Relaxed structures from a DFT study of cyclo[CCHCH(O)CHCH] adsorbed on Ir(211)

They can include metastable forms and reference structures, such as a clean host or a free molecule. Learned potentials proposed many of the starting structures, and made any amorphous part.

A slab (C5H4Ir72O), relaxed in rev-vdW-DF2 with the first 36 atoms held:
82
Lattice="10.5678 0 0 -2.1136 10.3543 0 0 0 25" pbc="T T F"
Ir 9.511 0.863 6
Ir 7.397 2.589 6
Ir 5.284 4.314 6
Ir 3.17 6.04 6
Ir 1.057 7.766 6
Ir -1.057 9.492 6
Ir 3.523 0 6.788
Ir 1.409 1.726 6.788
Ir -0.705 3.451 6.788
Ir 7.75 5.177 6.788
Ir 5.636 6.903 6.788
Ir 3.523 8.629 6.788
Ir 5.988 0.863 7.575
Ir 3.875 2.589 7.575
Ir 1.761 4.314 7.575
Ir -0.352 6.04 7.575
Ir 8.102 7.766 7.575
Ir 5.988 9.492 7.575
Ir 0 0 8.363
Ir 8.454 1.726 8.363
Ir 6.341 3.451 8.363
Ir 4.227 5.177 8.363
Ir 2.114 6.903 8.363
Ir 0 8.629 8.363
Ir 2.466 0.863 9.151
Ir 0.352 2.589 9.151
Ir 8.806 4.314 9.151
Ir 6.693 6.04 9.151
Ir 4.579 7.766 9.151
Ir 2.466 9.492 9.151
Ir 7.045 0 9.938
Ir 4.932 1.726 9.938
Ir 2.818 3.451 9.938
Ir 0.705 5.177 9.938
Ir -1.409 6.903 9.938
Ir 7.045 8.629 9.938
Ir 9.503 0.851 10.714
Ir 7.385 2.572 10.719
Ir 5.265 4.296 10.723
Ir 3.155 6.021 10.719
Ir 1.043 7.75 10.721
Ir -1.065 9.475 10.724
Ir 1.403 1.698 11.466
Ir 9.847 3.439 11.451
Ir 7.723 5.156 11.463
Ir 5.624 6.882 11.461
Ir 3.501 8.609 11.468
Ir 1.402 10.321 11.484
Ir 6.01 9.466 12.24
Ir 5.964 0.859 12.275
Ir 3.907 2.581 12.301
Ir 1.771 4.311 12.253
Ir -0.367 6.06 12.26
Ir 8.101 7.793 12.289
Ir 0.005 0.001 13.135
Ir 8.485 1.75 13.115
Ir 6.328 3.44 13.148
Ir 4.231 5.173 13.136
Ir 2.094 6.9 13.127
Ir -0.004 8.634 13.14
Ir 2.465 0.871 13.787
Ir 0.337 2.588 13.779
Ir 8.806 4.305 13.78
Ir 6.688 6.025 13.778
Ir 4.523 7.717 13.778
Ir 2.47 9.452 13.906
Ir 7.106 0.085 14.455
Ir 2.737 3.421 14.509
Ir 0.647 5.116 14.498
Ir 9.085 6.836 14.52
Ir 4.886 1.671 14.614
Ir 6.937 8.534 14.653
C 4.17 8.059 15.837
C 2.942 8.936 15.978
C 5.372 8.949 15.991
H 4.181 7.079 16.338
H 2.045 8.434 16.366
O 4.91 1.055 16.471
C 4.924 10.201 16.561
C 3.404 10.168 16.809
H 7.668 0.569 17.087
H 3.164 10.007 17.881

A slab (C5H4Ir72O), relaxed in rev-vdW-DF2 with the first 36 atoms held:
82
Lattice="10.5678 0 0 -2.1136 10.3543 0 0 0 25" pbc="T T F"
Ir 9.511 0.863 6
Ir 7.397 2.589 6
Ir 5.284 4.314 6
Ir 3.17 6.04 6
Ir 1.057 7.766 6
Ir -1.057 9.492 6
Ir 3.523 0 6.788
Ir 1.409 1.726 6.788
Ir -0.705 3.451 6.788
Ir 7.75 5.177 6.788
Ir 5.636 6.903 6.788
Ir 3.523 8.629 6.788
Ir 5.988 0.863 7.575
Ir 3.875 2.589 7.575
Ir 1.761 4.314 7.575
Ir -0.352 6.04 7.575
Ir 8.102 7.766 7.575
Ir 5.988 9.492 7.575
Ir 0 0 8.363
Ir 8.454 1.726 8.363
Ir 6.341 3.451 8.363
Ir 4.227 5.177 8.363
Ir 2.114 6.903 8.363
Ir 0 8.629 8.363
Ir 2.466 0.863 9.151
Ir 0.352 2.589 9.151
Ir 8.806 4.314 9.151
Ir 6.693 6.04 9.151
Ir 4.579 7.766 9.151
Ir 2.466 9.492 9.151
Ir 7.045 0 9.938
Ir 4.932 1.726 9.938
Ir 2.818 3.451 9.938
Ir 0.705 5.177 9.938
Ir -1.409 6.903 9.938
Ir 7.045 8.629 9.938
Ir 9.5 0.862 10.702
Ir 7.394 2.582 10.706
Ir 5.274 4.294 10.7
Ir 3.159 6.028 10.705
Ir 1.029 7.752 10.726
Ir -1.077 9.471 10.739
Ir 1.388 1.706 11.46
Ir 9.845 3.431 11.461
Ir 7.728 5.153 11.462
Ir 5.609 6.881 11.479
Ir 3.506 8.608 11.473
Ir 1.381 10.319 11.473
Ir 5.998 0.865 12.242
Ir 3.886 2.597 12.245
Ir 5.979 9.491 12.246
Ir 1.763 4.32 12.255
Ir -0.334 6.025 12.257
Ir 8.097 7.772 12.261
Ir 10.551 0.012 13.13
Ir 8.45 1.714 13.148
Ir 6.352 3.44 13.126
Ir 4.248 5.135 13.068
Ir 2.116 6.893 13.116
Ir 0.016 8.669 13.173
Ir 2.449 0.896 13.78
Ir 0.327 2.591 13.788
Ir 8.797 4.303 13.777
Ir 6.688 6.025 13.792
Ir 2.456 9.543 13.843
Ir 4.552 7.695 13.925
Ir 4.881 1.704 14.501
Ir 2.777 3.37 14.497
Ir 9.055 6.787 14.525
Ir 6.953 8.553 14.495
Ir 4.903 10.312 14.502
Ir 0.706 5.17 14.603
C 2.925 7.185 15.086
O -0.265 8.27 15.275
C 2.217 8.405 15.604
C 2.363 6.015 15.826
C 0.85 7.914 16.125
H 3.006 5.259 16.292
C 1.053 6.396 16.321
H 2.776 8.903 16.412
H 0.609 8.387 17.093
H 0.624 5.937 17.217

A slab (C5H4Ir72O), relaxed in rev-vdW-DF2 with the first 36 atoms held:
82
Lattice="10.5678 0 0 -2.1136 10.3543 0 0 0 25" pbc="T T F"
Ir 9.511 0.863 6
Ir 7.397 2.589 6
Ir 5.284 4.314 6
Ir 3.17 6.04 6
Ir 1.057 7.766 6
Ir -1.057 9.492 6
Ir 3.523 0 6.788
Ir 1.409 1.726 6.788
Ir -0.705 3.451 6.788
Ir 7.75 5.177 6.788
Ir 5.636 6.903 6.788
Ir 3.523 8.629 6.788
Ir 5.988 0.863 7.575
Ir 3.875 2.589 7.575
Ir 1.761 4.314 7.575
Ir -0.352 6.04 7.575
Ir 8.102 7.766 7.575
Ir 5.988 9.492 7.575
Ir 0 0 8.363
Ir 8.454 1.726 8.363
Ir 6.341 3.451 8.363
Ir 4.227 5.177 8.363
Ir 2.114 6.903 8.363
Ir 0 8.629 8.363
Ir 2.466 0.863 9.151
Ir 0.352 2.589 9.151
Ir 8.806 4.314 9.151
Ir 6.693 6.04 9.151
Ir 4.579 7.766 9.151
Ir 2.466 9.492 9.151
Ir 7.045 0 9.938
Ir 4.932 1.726 9.938
Ir 2.818 3.451 9.938
Ir 0.705 5.177 9.938
Ir -1.409 6.903 9.938
Ir 7.045 8.629 9.938
Ir 9.5 0.85 10.715
Ir 7.385 2.575 10.721
Ir 5.274 4.297 10.719
Ir 3.16 6.017 10.721
Ir 1.043 7.748 10.725
Ir -1.067 9.475 10.724
Ir 1.395 10.33 11.446
Ir 1.388 1.713 11.455
Ir 9.836 3.437 11.473
Ir 7.725 5.159 11.49
Ir 5.624 6.879 11.466
Ir 3.507 8.6 11.455
Ir 5.994 0.864 12.249
Ir 8.101 7.766 12.247
Ir 3.875 2.595 12.254
Ir 1.754 4.338 12.279
Ir -0.368 6.043 12.299
Ir 6.013 9.487 12.268
Ir 0.018 0.005 13.142
Ir 8.461 1.724 13.137
Ir 6.343 3.424 13.124
Ir 4.229 5.18 13.143
Ir 2.102 6.886 13.149
Ir 0.003 8.618 13.161
Ir 2.465 0.832 13.77
Ir 0.364 2.563 13.768
Ir 4.556 7.75 13.769
Ir 2.456 9.475 13.77
Ir 8.817 4.275 13.851
Ir 6.631 5.995 13.876
Ir 4.877 1.644 14.502
Ir 2.804 3.352 14.495
Ir 6.954 8.637 14.498
Ir 4.862 10.287 14.496
Ir 0.723 5.12 14.565
Ir -1.404 6.95 14.597
C 7.464 5.683 15.673
C 8.335 4.519 15.938
H 7.864 3.578 16.25
O 0.234 4.672 16.407
C 7.971 6.86 16.384
H 7.358 7.719 16.704
C 9.509 5.059 16.822
C -1.24 6.575 16.75
H -0.613 7.234 17.352
H 9.4 4.698 17.866

A slab (C5H4Ir72O), relaxed in rev-vdW-DF2 with the first 36 atoms held:
82
Lattice="10.5678 0 0 -2.1136 10.3543 0 0 0 25" pbc="T T F"
Ir 9.511 0.863 6
Ir 7.397 2.589 6
Ir 5.284 4.314 6
Ir 3.17 6.04 6
Ir 1.057 7.766 6
Ir -1.057 9.492 6
Ir 3.523 0 6.788
Ir 1.409 1.726 6.788
Ir -0.705 3.451 6.788
Ir 7.75 5.177 6.788
Ir 5.636 6.903 6.788
Ir 3.523 8.629 6.788
Ir 5.988 0.863 7.575
Ir 3.875 2.589 7.575
Ir 1.761 4.314 7.575
Ir -0.352 6.04 7.575
Ir 8.102 7.766 7.575
Ir 5.988 9.492 7.575
Ir 0 0 8.363
Ir 8.454 1.726 8.363
Ir 6.341 3.451 8.363
Ir 4.227 5.177 8.363
Ir 2.114 6.903 8.363
Ir 0 8.629 8.363
Ir 2.466 0.863 9.151
Ir 0.352 2.589 9.151
Ir 8.806 4.314 9.151
Ir 6.693 6.04 9.151
Ir 4.579 7.766 9.151
Ir 2.466 9.492 9.151
Ir 7.045 0 9.938
Ir 4.932 1.726 9.938
Ir 2.818 3.451 9.938
Ir 0.705 5.177 9.938
Ir -1.409 6.903 9.938
Ir 7.045 8.629 9.938
Ir 9.494 0.844 10.718
Ir 7.381 2.567 10.72
Ir 5.266 4.294 10.716
Ir 3.151 6.011 10.724
Ir 1.044 7.746 10.713
Ir -1.071 9.479 10.714
Ir 1.384 1.707 11.466
Ir 9.845 3.428 11.453
Ir 7.732 5.157 11.453
Ir 5.615 6.88 11.453
Ir 3.503 8.594 11.469
Ir 1.399 10.337 11.454
Ir 8.082 7.788 12.246
Ir 6.011 0.858 12.262
Ir 3.869 2.605 12.257
Ir 1.737 4.347 12.313
Ir -0.331 6.038 12.27
Ir 6.01 9.49 12.282
Ir 0.003 0.005 13.137
Ir 8.463 1.713 13.145
Ir 6.347 3.455 13.148
Ir 2.116 6.903 13.137
Ir 0.013 8.645 13.096
Ir 4.221 5.18 13.155
Ir 2.466 0.848 13.775
Ir 0.355 2.605 13.796
Ir 8.794 4.258 13.752
Ir 6.642 6.013 13.751
Ir 4.587 7.756 13.792
Ir 2.459 9.49 13.781
Ir 9.089 6.822 14.444
Ir 4.881 1.658 14.501
Ir 2.797 3.364 14.513
Ir 4.878 10.275 14.513
Ir 0.607 5.151 14.637
Ir 7.03 8.554 14.63
C 8.411 8.023 16.09
H -0.91 9.892 16.415
O 0.486 5.725 16.5
C 8.689 6.64 16.49
C -1.003 8.818 16.58
H 7.913 5.916 16.745
C -0.497 6.572 17.165
C -0.076 8.026 17.168
H 0.9 8.345 17.532
H -0.557 6.163 18.191

A slab (C5H4Ir72O), relaxed in rev-vdW-DF2 with the first 36 atoms held:
82
Lattice="10.5678 0 0 -2.1136 10.3543 0 0 0 25" pbc="T T F"
Ir 9.511 0.863 6
Ir 7.397 2.589 6
Ir 5.284 4.314 6
Ir 3.17 6.04 6
Ir 1.057 7.766 6
Ir -1.057 9.492 6
Ir 3.523 0 6.788
Ir 1.409 1.726 6.788
Ir -0.705 3.451 6.788
Ir 7.75 5.177 6.788
Ir 5.636 6.903 6.788
Ir 3.523 8.629 6.788
Ir 5.988 0.863 7.575
Ir 3.875 2.589 7.575
Ir 1.761 4.314 7.575
Ir -0.352 6.04 7.575
Ir 8.102 7.766 7.575
Ir 5.988 9.492 7.575
Ir 0 0 8.363
Ir 8.454 1.726 8.363
Ir 6.341 3.451 8.363
Ir 4.227 5.177 8.363
Ir 2.114 6.903 8.363
Ir 0 8.629 8.363
Ir 2.466 0.863 9.151
Ir 0.352 2.589 9.151
Ir 8.806 4.314 9.151
Ir 6.693 6.04 9.151
Ir 4.579 7.766 9.151
Ir 2.466 9.492 9.151
Ir 7.045 0 9.938
Ir 4.932 1.726 9.938
Ir 2.818 3.451 9.938
Ir 0.705 5.177 9.938
Ir -1.409 6.903 9.938
Ir 7.045 8.629 9.938
Ir 9.504 0.837 10.737
Ir 7.38 2.575 10.707
Ir 5.285 4.319 10.694
Ir 3.156 6.022 10.713
Ir 1.033 7.758 10.738
Ir -1.073 9.47 10.747
Ir 9.845 3.433 11.439
Ir 3.504 8.607 11.45
Ir 1.399 1.692 11.454
Ir 7.73 5.151 11.453
Ir 5.615 6.88 11.452
Ir 1.38 10.332 11.469
Ir 5.989 0.865 12.242
Ir 3.894 2.609 12.233
Ir 1.757 4.322 12.24
Ir -0.358 6.079 12.286
Ir 8.118 7.759 12.29
Ir 6.011 9.488 12.257
Ir 8.448 1.731 13.136
Ir 6.327 3.44 13.134
Ir 4.215 5.173 13.139
Ir 2.116 6.913 13.132
Ir 10.536 0.01 13.269
Ir -0.004 8.568 13.423
Ir 2.492 0.921 13.831
Ir 0.328 2.622 13.752
Ir 8.781 4.246 13.758
Ir 6.633 6.001 13.767
Ir 4.553 7.741 13.785
Ir 2.501 9.468 13.776
Ir 4.911 1.664 14.492
Ir 2.771 3.425 14.492
Ir 0.674 5.084 14.485
Ir 9.014 6.672 14.55
Ir 6.945 8.504 14.548
Ir 4.871 10.294 14.489
C -0.581 10.257 15.229
C 0.124 0.074 15.545
C -0.136 8.956 15.644
H 10.268 1.055 15.789
H 0.897 8.801 15.972
C 8.061 9.2 16.192
O -1.368 6.987 16.466
C -1.235 8.381 16.558
H 7.349 9.344 17.018
H -0.951 8.62 17.607
